Relaxed point defects in In2O3 (Ia-3)

Each is one defect in a periodic cell, named by the atoms that it adds and removes. Nearby atoms may have rearranged, and its site needn't be the most stable one. Unless it was free, the lattice is the bulk crystal's, which may come from another functional.

Zr in place of one In atom (In31O48Zr, charge +1), loosely relaxed in r2SCAN:
80
Lattice="0 0 -10.1577 0 10.1577 0 10.1577 0 0" pbc="T T T"
O 6.507 3.735 -9.187
O 1.421 6.446 -9.183
O 8.745 8.813 -9.188
O 3.598 1.283 -9.126
O 9.183 1.419 -8.82
O 0.97 3.661 -8.816
O 6.047 6.501 -8.831
O 4.076 8.737 -8.802
O 6.397 0.968 -8.733
O 3.739 4.083 -8.733
O 8.814 6.042 -8.739
O 1.362 9.238 -8.695
In 5.099 2.558 -7.951
In 10.137 7.604 -7.956
Zr 2.885 -0.001 -7.621
In 7.956 -0.001 -7.621
In 2.199 5.078 -7.621
In 7.279 5.078 -7.621
In 10.137 2.552 -7.285
In 5.098 7.598 -7.291
O 1.363 0.92 -6.546
O 8.814 4.114 -6.502
O 3.739 6.073 -6.508
O 6.396 9.188 -6.509
O 4.077 1.419 -6.441
O 6.046 3.655 -6.409
O 0.97 6.495 -6.425
O 9.182 8.737 -6.421
O 8.745 1.343 -6.053
O 1.422 3.711 -6.058
O 6.507 6.421 -6.054
O 3.597 8.874 -6.116
In 5.096 0.013 -5.07
In 2.538 2.215 -5.051
In 7.627 2.889 -5.074
In 0 5.076 -5.078
In 5.087 5.091 -5.072
In 2.53 7.27 -5.08
In 7.618 7.956 -5.075
In 10.138 10.155 -5.065
O 6.51 1.347 -4.112
O 3.663 3.748 -4.109
O 8.734 6.419 -4.114
O 1.431 8.818 -4.115
O 0.972 1.42 -3.751
O 3.742 0.967 -3.668
O 9.196 3.652 -3.74
O 6.424 4.114 -3.654
O 1.341 6.045 -3.657
O 4.104 6.52 -3.748
O 6.039 8.735 -3.745
O 8.813 9.181 -3.648
In 5.088 2.547 -2.883
In 0.001 7.613 -2.885
In 7.274 -0.001 -2.542
In 2.88 5.078 -2.542
In 7.969 5.078 -2.542
In 2.201 10.156 -2.542
In 0.001 2.543 -2.199
In 5.089 7.609 -2.2
O 8.813 0.975 -1.435
O 1.34 4.112 -1.426
O 6.424 6.042 -1.431
O 3.742 9.189 -1.416
O 6.04 1.421 -1.339
O 4.104 3.637 -1.335
O 9.196 6.505 -1.344
O 0.971 8.736 -1.333
O 1.432 1.338 -0.968
O 8.735 3.738 -0.971
O 3.663 6.408 -0.976
O 6.51 8.809 -0.972
In 10.138 0.001 -0.019
In 7.618 2.201 -0.008
In 2.53 2.888 -0.004
In 0 5.08 -0.005
In 5.087 5.066 -0.011
In 7.627 7.267 -0.009
In 2.537 7.941 -0.033
In 5.096 10.144 -0.014

One interstitial S atom (In32O48S, charge -2), loosely relaxed in r2SCAN:
81
Lattice="0 0 -10.1577 0 10.1577 0 10.1577 0 0" pbc="T T T"
In 7.606 7.341 -10.148
In 0.138 0.136 -10.025
O 4.137 1.596 -9.71
O 6.503 3.768 -9.235
O 1.429 6.45 -9.247
O 8.759 8.875 -9.204
O 6.003 6.533 -8.852
O 9.046 1.482 -8.819
O 3.704 4.209 -8.806
O 4.127 8.764 -8.816
O 6.449 0.915 -8.731
O 8.71 6.157 -8.734
O 1.343 9.04 -8.679
O 0.493 4.11 -8.607
S 1.8 1.779 -8.37
In 5.038 2.511 -8.057
In 10.133 7.597 -7.967
In 2.11 5.045 -7.652
In 7.234 5.078 -7.66
In 7.964 10.148 -7.622
In 2.893 9.987 -7.506
In 10.006 2.645 -7.273
In 5.068 7.577 -7.282
O 4.207 1.353 -6.459
O 5.998 3.626 -6.488
O 3.678 5.999 -6.535
O 6.435 9.14 -6.517
O 8.699 4.172 -6.427
O 0.929 6.5 -6.396
O 9.154 8.702 -6.402
O 6.464 6.38 -6.058
O 1.581 0.466 -6.026
O 8.765 1.345 -6.039
O 1.356 3.704 -5.963
O 3.748 8.691 -5.983
In 2.513 2.109 -5.122
In 7.579 2.88 -5.102
In 5.018 5.017 -5.146
In 10.131 5.062 -5.053
In 2.505 7.234 -5.08
In 7.604 7.915 -5.098
In 5.113 10.132 -5.097
In 10.111 10.105 -4.989
O 6.536 1.312 -4.162
O 3.626 3.678 -4.168
O 8.715 6.411 -4.093
O 1.43 8.707 -3.999
O 4.107 6.462 -3.78
O 3.769 0.93 -3.66
O 0.915 1.434 -3.714
O 9.14 3.645 -3.733
O 6.382 4.105 -3.703
O 6.071 8.714 -3.75
O 1.312 6.001 -3.631
O 8.81 9.132 -3.629
In 5.08 2.506 -2.926
In 0.016 7.607 -2.822
In 7.341 0.015 -2.555
In 2.882 5.066 -2.586
In 7.914 5.064 -2.56
In 2.194 10.139 -2.564
In 10.146 2.541 -2.199
In 5.063 7.605 -2.246
O 6.165 1.43 -1.458
O 4.173 3.748 -1.471
O 3.758 9.155 -1.459
O 8.877 0.957 -1.401
O 1.343 4.13 -1.405
O 6.412 6.071 -1.449
O 9.132 6.534 -1.354
O 0.958 8.762 -1.285
O 1.479 1.348 -1.118
O 8.701 3.761 -1.012
O 3.645 6.435 -1.021
O 6.529 8.811 -1.027
In 2.637 2.904 -0.158
In 10.103 5.173 -0.052
In 5.167 10.116 -0.059
In 7.598 2.195 -0.029
In 5.064 5.109 -0.033
In 2.54 7.964 -0.014

One interstitial S atom (In32O48S), loosely relaxed in r2SCAN:
81
Lattice="0 0 -10.1577 0 10.1577 0 10.1577 0 0" pbc="T T T"
In 7.606 7.3 -10.151
In 2.569 7.949 -10.153
In 7.578 2.191 -10.114
In 2.595 2.902 -10.115
In 10.15 5.156 -10.117
In 0.025 10.096 -10.12
O 3.684 1.344 -9.184
O 6.49 3.75 -9.18
O 1.441 6.44 -9.174
O 8.735 8.81 -9.175
O 9.215 1.436 -8.854
O 0.959 3.657 -8.853
O 6.044 6.514 -8.821
O 4.132 8.735 -8.823
O 6.408 0.966 -8.726
O 3.765 4.126 -8.726
O 8.809 6.085 -8.72
O 1.367 9.165 -8.724
In 5.088 2.547 -7.963
In 0.01 7.624 -7.961
In 2.222 5.101 -7.647
In 7.267 5.1 -7.624
In 2.911 10.149 -7.628
In 7.953 10.15 -7.649
In 0.009 2.545 -7.303
In 5.089 7.625 -7.269
O 1.348 0.983 -6.592
O 8.829 4.107 -6.584
O 3.758 6.062 -6.512
O 6.42 9.188 -6.511
O 4.151 1.414 -6.433
O 6.027 3.676 -6.43
O 0.997 6.542 -6.44
O 9.178 8.704 -6.443
O 8.683 1.306 -6.156
O 1.497 3.783 -6.156
O 6.512 6.425 -6.043
O 3.664 8.825 -6.046
In 2.615 2.224 -5.168
In 7.568 2.869 -5.162
In -0.001 5.151 -5.17
In 0.021 10.09 -5.178
In 5.074 5.095 -5.069
In 2.563 7.256 -5.081
In 7.615 7.994 -5.081
In 5.104 10.155 -5.07
O 6.537 1.354 -4.12
O 3.639 3.738 -4.121
O 8.737 6.514 -4.117
O 1.439 8.737 -4.116
S 0.023 2.535 -3.959
O 1.245 1.145 -3.913
O 8.935 3.943 -3.899
O 1.325 6.005 -3.67
O 4.105 6.509 -3.729
O 6.071 8.741 -3.73
O 8.852 9.248 -3.671
O 3.829 0.955 -3.634
O 6.349 4.138 -3.633
In 5.089 2.547 -2.884
In 0.009 7.626 -2.893
In 7.316 0.034 -2.551
In 2.858 5.058 -2.55
In 7.903 5.165 -2.55
In 2.276 10.086 -2.549
In 5.089 7.625 -2.206
In 0.005 2.551 -1.654
O 6.404 6.079 -1.41
O 3.773 9.169 -1.41
O 8.795 0.912 -1.288
O 6.062 1.437 -1.342
O 4.112 3.656 -1.343
O 1.377 4.183 -1.288
O 9.174 6.538 -1.336
O 1.002 8.715 -1.338
O 3.653 6.414 -0.98
O 6.523 8.835 -0.979
O 1.51 1.287 -0.915
O 8.662 3.808 -0.908
In 5.099 0.003 -0.011
In 5.076 5.09 -0.01

One interstitial S atom (In32O48S, charge +2), loosely relaxed in r2SCAN:
81
Lattice="0 0 -10.1577 0 10.1577 0 10.1577 0 0" pbc="T T T"
O 3.753 1.402 -9.229
O 6.483 3.756 -9.205
O 1.344 6.574 -9.102
O 8.845 8.743 -9.149
O 1.562 9.793 -8.978
O 9.136 1.452 -8.894
O 4.125 8.683 -8.854
O 0.966 3.705 -8.843
O 8.736 5.928 -8.771
O 6.04 6.508 -8.809
O 6.418 0.961 -8.725
O 3.715 4.131 -8.739
In 5.106 2.6 -7.985
In 9.906 7.318 -7.774
In 3.338 0.05 -7.637
In 2.197 5.069 -7.611
In 7.206 5.053 -7.604
S 0.726 9.712 -7.583
In 7.952 10.133 -7.624
In 10.051 2.626 -7.368
In 5.085 7.582 -7.258
O 1.354 0.829 -6.736
O 8.783 4.128 -6.494
O 3.705 6.062 -6.49
O 6.38 9.196 -6.502
O 4.124 1.515 -6.367
O 6.024 3.655 -6.405
O 0.942 6.38 -6.36
O 9.048 8.639 -6.279
O 8.79 1.329 -6.068
O 1.39 3.604 -6.088
O 6.477 6.401 -6.033
O 3.678 8.838 -6.032
In 7.599 2.883 -5.083
In 5.055 5.094 -5.057
In 2.508 7.295 -5.082
In 5.097 0.011 -5.034
In 2.575 2.243 -5.018
In 0.001 5.005 -5.021
In 7.523 7.899 -4.981
In 9.97 10.146 -4.876
O 6.513 1.346 -4.115
O 3.644 3.775 -4.09
O 8.72 6.377 -4.088
O 1.365 8.832 -4.113
O 0.966 1.429 -3.823
O 9.162 3.619 -3.745
O 6.406 4.116 -3.66
O 4.087 6.538 -3.737
O 6.003 8.742 -3.702
O 3.741 0.99 -3.644
O 1.337 6.043 -3.649
O 8.748 9.117 -3.525
In 5.082 2.575 -2.873
In 10.151 7.568 -2.868
In 2.205 0 -2.555
In 7.213 0.013 -2.527
In 2.886 5.105 -2.531
In 7.932 5.071 -2.528
In 0.013 2.588 -2.221
In 5.057 7.612 -2.176
O 8.769 1.041 -1.524
O 1.344 4.143 -1.43
O 6.393 6.057 -1.426
O 3.731 9.197 -1.421
O 6.035 1.446 -1.35
O 4.101 3.671 -1.341
O 9.172 6.513 -1.324
O 0.961 8.736 -1.326
O 1.403 1.376 -1.057
O 8.738 3.762 -0.984
O 3.625 6.422 -0.952
O 6.522 8.823 -0.944
In 10.023 0.037 -0.187
In 5.108 0.011 -0.044
In 7.587 2.248 -0.036
In 2.533 2.885 -0.024
In 0.013 5.109 -0.037
In 5.058 5.094 -0.003
In 7.601 7.258 -0.007
In 2.533 7.959 -0.031

One interstitial S atom (In32O48S, charge +4), loosely relaxed in r2SCAN:
81
Lattice="0 0 -10.1577 0 10.1577 0 10.1577 0 0" pbc="T T T"
In 5.123 -0.001 -10.149
In 2.67 3.042 -10.095
In 5.075 5.115 -10.148
In 7.529 7.173 -10.131
S 0.992 0.995 -9.169
O 3.74 1.393 -9.208
O 6.498 3.775 -9.199
O 1.37 6.61 -9.141
O 8.683 8.723 -9.125
O 9.625 1.201 -8.957
O 1.206 9.629 -8.963
O 6.609 1.022 -8.793
O 0.956 3.741 -8.77
O 5.999 6.52 -8.798
O 4.009 8.785 -8.791
O 3.766 4.182 -8.676
O 8.776 5.99 -8.745
In 5.14 2.582 -7.948
In 10.014 7.484 -7.86
In 2.215 5.14 -7.582
In 7.251 5.086 -7.586
In 7.951 10.118 -7.574
In 3.043 0.068 -7.494
In 5.064 7.619 -7.257
In 0.069 2.671 -7.12
O 8.832 4.15 -6.483
O 3.749 6.069 -6.484
O 6.408 9.189 -6.519
O 1.393 0.957 -6.423
O 4.182 1.487 -6.398
O 6.07 3.679 -6.414
O 0.964 6.497 -6.388
O 9.184 8.744 -6.393
O 8.786 1.373 -6.155
O 1.488 3.766 -5.981
O 6.508 6.436 -6.046
O 3.68 8.831 -6.014
In 5.116 0.015 -5.09
In 7.619 2.906 -5.1
In 5.098 5.097 -5.066
In 2.578 7.251 -5.077
In 7.6 7.949 -5.056
In 0 0.014 -5.041
In 2.582 2.214 -5.023
In 0.016 5.074 -5.047
O 6.521 1.365 -4.164
O 1.418 8.775 -4.174
O 3.68 3.748 -4.094
O 8.73 6.412 -4.12
O 9.19 3.644 -3.755
O 6.044 8.729 -3.752
O 3.776 0.963 -3.666
O 6.437 4.117 -3.656
O 4.118 6.508 -3.727
O 1.023 1.369 -3.554
O 1.366 5.999 -3.643
O 8.848 9.205 -3.572
In 0.032 7.529 -2.991
In 5.087 2.576 -2.912
In 2.304 10.013 -2.679
In 7.174 0.031 -2.635
In 7.951 5.107 -2.564
In 2.908 5.063 -2.545
In 10.119 2.589 -2.212
In 5.109 7.599 -2.214
O 8.724 1.038 -1.482
O 5.99 1.417 -1.388
O 1.374 4.009 -1.378
O 6.413 6.043 -1.434
O 1.041 8.681 -1.441
O 3.772 9.184 -1.42
O 4.151 3.679 -1.332
O 9.207 6.592 -1.316
O 8.745 3.77 -0.979
O 3.646 6.407 -0.974
O 6.593 8.847 -0.958
In 9.532 9.529 -0.634
O 1.199 1.209 -0.535
In 7.485 2.302 -0.149
In 0.015 5.122 -0.006
In 2.591 7.95 -0.046

One interstitial S atom (In32O48S, charge -1, atomic moments summing to 0.8 μB), loosely relaxed in r2SCAN:
81
Lattice="0 0 -10.1577 0 10.1577 0 10.1577 0 0" pbc="T T T"
In 7.613 7.311 -10.153
In 0.086 0.098 -10.056
O 3.885 1.344 -9.431
O 6.48 3.741 -9.23
O 1.429 6.453 -9.219
O 8.765 8.854 -9.202
O 9.051 1.498 -8.851
O 0.76 3.921 -8.856
O 6.031 6.494 -8.853
O 4.193 8.656 -8.879
O 6.439 0.929 -8.768
O 3.701 4.13 -8.773
O 8.777 6.1 -8.74
O 1.402 9.104 -8.738
S 1.704 1.763 -7.966
In 5.062 2.499 -8.035
In 0.014 7.636 -7.97
In 7.22 5.092 -7.669
In 7.96 0.009 -7.636
In 2.128 5.058 -7.624
In 3.069 9.989 -7.644
In 9.874 2.775 -7.33
In 5.101 7.554 -7.277
O 6.018 3.634 -6.474
O 3.698 6 -6.533
O 6.445 9.155 -6.531
O 4.242 1.35 -6.447
O 8.698 4.241 -6.43
O 0.943 6.52 -6.408
O 9.174 8.743 -6.427
O 1.666 0.406 -6.1
O 8.749 1.382 -6.055
O 1.328 3.772 -5.958
O 6.485 6.387 -6.05
O 3.775 8.699 -6.026
In 2.527 2.139 -5.167
In 7.566 2.895 -5.076
In 5.031 5.033 -5.128
In 2.52 7.273 -5.085
In 7.621 7.941 -5.109
In 5.11 10.122 -5.077
In 10.139 5.113 -5.023
In 10.122 10.148 -5.034
O 3.624 3.688 -4.163
O 6.522 1.324 -4.13
O 8.714 6.437 -4.09
O 1.426 8.77 -4.043
O 4.103 6.464 -3.776
O 6.075 8.71 -3.752
O 3.747 0.942 -3.677
O 0.941 1.449 -3.734
O 9.134 3.66 -3.74
O 6.366 4.106 -3.673
O 8.808 9.177 -3.666
O 1.327 6.059 -3.62
In 5.046 2.507 -2.912
In 0.002 7.649 -2.856
In 2.192 0.011 -2.555
In 7.317 0.005 -2.558
In 2.875 5.043 -2.58
In 7.912 5.084 -2.56
In 10.141 2.555 -2.206
In 5.074 7.59 -2.246
O 3.752 9.152 -1.48
O 8.851 0.966 -1.425
O 6.094 1.421 -1.42
O 4.1 3.651 -1.387
O 1.331 4.119 -1.445
O 6.401 6.05 -1.434
O 9.135 6.555 -1.371
O 0.952 8.778 -1.315
O 1.439 1.365 -1.02
O 8.7 3.774 -1.009
O 3.639 6.404 -1.021
O 6.536 8.797 -1.029
In 7.587 2.206 -0.061
In 10.13 5.191 -0.092
In 5.153 10.114 -0.083
In 2.527 2.881 -0.009
In 5.046 5.075 -0.037
In 2.541 7.952 -0.048

One interstitial S atom (In32O48S, charge +1, atomic moments summing to 0.7 μB), loosely relaxed in r2SCAN:
81
Lattice="0 0 -10.1577 0 10.1577 0 10.1577 0 0" pbc="T T T"
In 7.569 2.19 -10.117
In 2.606 2.903 -10.118
In 10.154 5.161 -10.117
In 7.601 7.299 -10.148
In 2.574 7.951 -10.148
In 0.022 10.09 -10.117
O 3.688 1.341 -9.193
O 6.487 3.752 -9.192
O 1.444 6.437 -9.179
O 8.732 8.813 -9.18
O 9.212 1.435 -8.839
O 0.964 3.656 -8.839
O 6.039 6.515 -8.824
O 4.137 8.734 -8.824
O 6.418 0.965 -8.724
O 3.757 4.127 -8.724
O 8.809 6.078 -8.719
O 1.368 9.172 -8.719
In 5.089 2.546 -7.985
In 0.009 7.625 -7.987
In 2.222 5.102 -7.639
In 7.254 5.104 -7.638
In 2.923 10.145 -7.639
In 7.952 10.148 -7.64
In 0.009 2.546 -7.291
In 5.089 7.624 -7.272
O 1.373 0.988 -6.559
O 8.804 4.104 -6.558
O 4.177 1.401 -6.452
O 6.001 3.69 -6.45
O 3.754 6.058 -6.507
O 1.005 6.563 -6.453
O 9.169 8.684 -6.455
O 6.423 9.191 -6.507
O 8.723 1.306 -6.1
O 1.454 3.783 -6.098
O 6.515 6.426 -6.045
O 3.662 8.823 -6.046
In 2.665 2.225 -5.201
In 7.515 2.867 -5.199
In 10.12 5.213 -5.21
In 0.056 10.032 -5.214
In 5.081 5.108 -5.07
In 2.57 7.261 -5.079
In 7.606 7.989 -5.078
In 5.097 10.142 -5.07
O 6.522 1.35 -4.122
O 3.654 3.743 -4.122
O 8.726 6.48 -4.108
O 1.45 8.772 -4.108
O 1.176 1.217 -3.878
S 0.01 2.539 -3.926
O 9.001 3.875 -3.874
O 3.774 0.975 -3.663
O 6.403 4.119 -3.662
O 1.316 6.014 -3.685
O 4.108 6.509 -3.727
O 6.069 8.741 -3.727
O 8.861 9.237 -3.685
In 5.089 2.547 -2.882
In 0.01 7.626 -2.883
In 7.311 0.019 -2.551
In 2.864 5.075 -2.551
In 7.903 5.157 -2.531
In 2.276 10.092 -2.531
In 5.088 7.625 -2.198
In 0.008 2.548 -1.615
O 6.062 1.43 -1.351
O 4.113 3.662 -1.351
O 6.399 6.075 -1.411
O 3.778 9.175 -1.41
O 8.802 0.919 -1.305
O 1.373 4.175 -1.306
O 9.174 6.534 -1.337
O 1.003 8.718 -1.338
O 3.648 6.418 -0.984
O 6.528 8.832 -0.984
O 1.516 1.282 -0.913
O 8.659 3.812 -0.91
In 5.068 5.096 -0.008
In 5.108 10.154 -0.008

One interstitial S atom (In32O48S, charge +3, atomic moments summing to 0.7 μB), loosely relaxed in r2SCAN:
81
Lattice="0 0 -10.1577 0 10.1577 0 10.1577 0 0" pbc="T T T"
In 5.13 0.002 -10.144
In 2.661 3.029 -10.089
In 5.071 5.108 -10.148
In 7.52 7.166 -10.109
S 0.967 0.963 -9.198
O 3.742 1.391 -9.205
O 6.501 3.776 -9.199
O 1.379 6.603 -9.137
O 8.679 8.724 -9.106
O 9.609 1.198 -8.974
O 1.193 9.604 -8.962
O 6.605 1.027 -8.784
O 0.959 3.74 -8.773
O 5.992 6.511 -8.791
O 4.011 8.785 -8.791
O 3.766 4.175 -8.674
O 8.78 5.99 -8.738
In 5.143 2.58 -7.946
In 10.023 7.502 -7.863
In 2.217 5.142 -7.583
In 7.256 5.084 -7.583
In 7.955 10.116 -7.575
In 3.03 0.076 -7.504
In 5.064 7.624 -7.256
In 0.076 2.659 -7.134
O 8.837 4.143 -6.488
O 3.753 6.071 -6.483
O 6.407 9.191 -6.515
O 1.391 0.958 -6.422
O 4.176 1.49 -6.397
O 6.072 3.68 -6.411
O 0.965 6.501 -6.388
O 9.186 8.744 -6.374
O 8.786 1.372 -6.154
O 1.49 3.766 -5.988
O 6.511 6.437 -6.043
O 3.675 8.836 -6.021
In 5.108 0.015 -5.093
In 7.624 2.907 -5.1
In 0.016 5.071 -5.055
In 5.1 5.099 -5.065
In 2.581 7.256 -5.08
In 7.603 7.951 -5.05
In 0.002 0.018 -5.035
In 2.58 2.216 -5.02
O 6.512 1.372 -4.173
O 1.425 8.779 -4.173
O 3.68 3.752 -4.092
O 8.736 6.413 -4.116
O 9.191 3.648 -3.757
O 3.776 0.963 -3.662
O 6.437 4.121 -3.653
O 1.373 5.991 -3.652
O 4.122 6.511 -3.727
O 6.047 8.736 -3.75
O 1.027 1.378 -3.559
O 8.859 9.21 -3.539
In 0.055 7.519 -2.997
In 5.084 2.58 -2.908
In 2.3 10.022 -2.661
In 7.167 0.055 -2.645
In 7.951 5.112 -2.56
In 2.908 5.064 -2.54
In 10.117 2.589 -2.21
In 5.113 7.603 -2.212
O 8.725 1.058 -1.485
O 5.991 1.425 -1.384
O 1.373 4.009 -1.379
O 6.413 6.048 -1.427
O 1.056 8.679 -1.439
O 3.79 9.185 -1.419
O 4.144 3.675 -1.328
O 9.211 6.624 -1.305
O 8.745 3.789 -0.978
O 3.648 6.406 -0.973
O 6.627 8.86 -0.952
In 9.431 9.433 -0.73
O 1.205 1.19 -0.555
In 7.503 2.3 -0.141
In 0.019 5.128 -0.004
In 2.589 7.954 -0.047
